Relaxed structures from a DFT study of gaseous ZrF4(AsH3); name: (arsine)tetrafluorozirconium

They can include metastable forms and fragments. An ion may have rearranged or come apart. Learned potentials proposed many of the starting structures.

The neutral form of ZrF4(AsH3) (1 As, 4 F, 3 H and 1 Zr atoms, singlet), relaxed in ωB97X-D3(BJ):
9
pbc="F F F"
Zr -0.038 -0.814 -1.246
F -0.874 -1.999 0.006
F -1.06 0.726 -1.759
F -0.074 -1.851 -2.847
F 1.844 -0.535 -1.004
As 0.033 0.81 1.242
H 0.727 0.276 2.463
H 0.687 2.163 1.229
H -1.245 1.224 1.916

The cation of ZrF4(AsH3) (1 As, 4 F, 3 H and 1 Zr atoms, charge +1, doublet), relaxed in ωB97X-D3(BJ):
9
pbc="F F F"
Zr -0.198 -0.506 -2.061
F -0.026 0.016 -0.15
F -0.78 1.006 -3.011
F -1.455 -1.9 -2.128
F 1.504 -1.069 -2.618
As 0.074 0.733 2.175
H 1.551 0.725 1.984
H -0.267 1.638 3.324
H -0.404 -0.643 2.484

The anion of ZrF4(AsH3) (1 As, 4 F, 3 H and 1 Zr atoms, charge -1, doublet), relaxed in ωB97X-D3(BJ):
9
pbc="F F F"
Zr 0.051 -0.754 -1.15
F 0.503 -2.148 0.196
F -0.815 0.887 -1.866
F -1.032 -1.972 -2.256
F 1.896 -0.354 -1.737
As 0.075 0.831 1.178
H -0.358 -0.05 2.326
H 0.821 1.836 2.179
H -1.141 1.724 1.13

The neutral form of ZrF3(AsH3) (1 As, 3 F, 3 H and 1 Zr atoms, doublet), relaxed in ωB97X-D3(BJ):
8
pbc="F F F"
Zr 0.205 -0.776 1.366
F 0.868 -2.132 0.153
F -1.61 -0.15 1.614
F 1.143 -0.831 3.05
As -0.11 0.667 -1.078
H -1.11 0.289 -2.142
H 1.085 0.811 -1.976
H -0.471 2.122 -0.987

The cation of ZrF3(AsH3) (1 As, 3 F, 3 H and 1 Zr atoms, charge +1, singlet), relaxed in ωB97X-D3(BJ):
8
pbc="F F F"
Zr 0.211 -0.711 1.286
F 0.757 -2.401 0.719
F -1.47 -0.655 2.091
F 1.53 0.304 2.128
As -0.19 0.636 -1.139
H -1.133 -0.025 -2.089
H 1.036 0.834 -1.969
H -0.742 2.019 -1.028

The anion of ZrF3(AsH3) (1 As, 3 F, 3 H and 1 Zr atoms, charge -1, singlet), relaxed in ωB97X-D3(BJ):
8
pbc="F F F"
Zr 0.206 -0.757 1.412
F 0.674 -2.229 0.18
F -1.473 0.204 1.809
F 1.33 -0.838 3.015
As -0.251 0.528 -1.119
H -1.181 0.562 -2.398
H 1.007 0.506 -1.949
H -0.312 2.024 -0.951
